Relaxed structures: Fm-3m Li2S(110) on F-43m CdS(110)

1 cell of Li2S(110) on 1 of CdS(110), with [1-10] along [1-10]; the film is strained by +3.6% and +3.6% in the plane and −1.3% along its normal. The learned potential PET-MAD placed the film on the substrate, for up to three pairs of terminations. DFT then relaxed up to 6 Å on each side of the interface, with the rest of the substrate held and the rest of the film rigid, and the same atoms of each slab alone.

The interface (11 Cd, 18 Li and 20 S atoms), relaxed in r2SCAN+rVV10:
49
Lattice="4.1451 0 0 0 5.862 0 0 0 51.84" pbc="T T F"
S 2.08 1.59 6.64
Cd 0.007 0.443 7.289
Cd 2.078 2.965 8.737
S 0.005 4.418 8.906
S 2.076 1.511 10.877
Cd 0.003 0.048 10.971
Cd 2.072 2.931 12.982
S 0 4.396 12.982
Cd 0 0 15.054
S 2.072 1.466 15.054
Cd 2.072 2.931 17.127
S 0 4.396 17.127
Cd 0 0 19.199
S 2.072 1.466 19.199
Cd 2.072 2.931 21.272
S 0 4.396 21.272
Cd 0.006 0.02 23.318
S 2.078 1.475 23.344
Cd 2.083 2.935 25.425
S 0.01 4.393 25.362
Cd 0.015 0.082 27.34
S 2.087 1.548 27.536
Li 2.088 3.18 29.367
Li 2.088 0.2 29.636
S 0.016 4.674 29.576
Li 0.017 0.314 31.521
S 2.089 1.759 31.485
Li 0.015 3.182 31.496
Li 2.089 0.271 33.47
Li 2.088 3.228 33.467
S 0.016 4.679 33.467
Li 0.018 0.293 35.447
S 2.089 1.747 35.447
Li 0.015 3.202 35.446
Li 2.087 0.271 37.42
Li 2.09 3.224 37.421
S 0.016 4.678 37.421
Li 0.018 0.293 39.395
S 2.089 1.747 39.395
Li 0.015 3.202 39.394
S 0.018 4.679 41.337
Li 2.09 0.267 41.359
Li 2.09 3.229 41.36
Li 0.018 0.279 43.318
Li 0.014 3.217 43.319
S 2.091 1.748 43.373
Li 2.09 0.099 45.181
Li 2.092 3.398 45.183
S 0.021 4.679 45.246

The strained slab of Fm-3m Li2S(110) alone (18 Li and 9 S atoms), relaxed in r2SCAN+rVV10:
27
Lattice="4.1451 0 0 0 5.862 0 0 0 28.8" pbc="T T F"
Li 2.091 0.096 6.64
Li 2.093 3.395 6.638
S 0.022 4.676 6.575
S 2.091 1.745 8.448
Li 0.02 0.276 8.503
Li 0.017 3.215 8.503
Li 2.089 0.264 10.461
Li 2.091 3.225 10.46
S 0.018 4.676 10.484
Li 0.018 0.29 12.426
S 2.089 1.744 12.426
Li 0.015 3.199 12.425
Li 2.088 0.268 14.399
Li 2.09 3.221 14.4
S 0.017 4.675 14.4
Li 0.018 0.29 16.375
S 2.089 1.744 16.374
Li 0.015 3.199 16.373
Li 2.091 0.264 18.338
Li 2.09 3.226 18.34
S 0.018 4.675 18.316
Li 0.019 0.276 20.297
Li 0.014 3.214 20.298
S 2.091 1.745 20.353
Li 2.091 0.095 22.16
Li 2.092 3.394 22.162
S 0.021 4.675 22.225
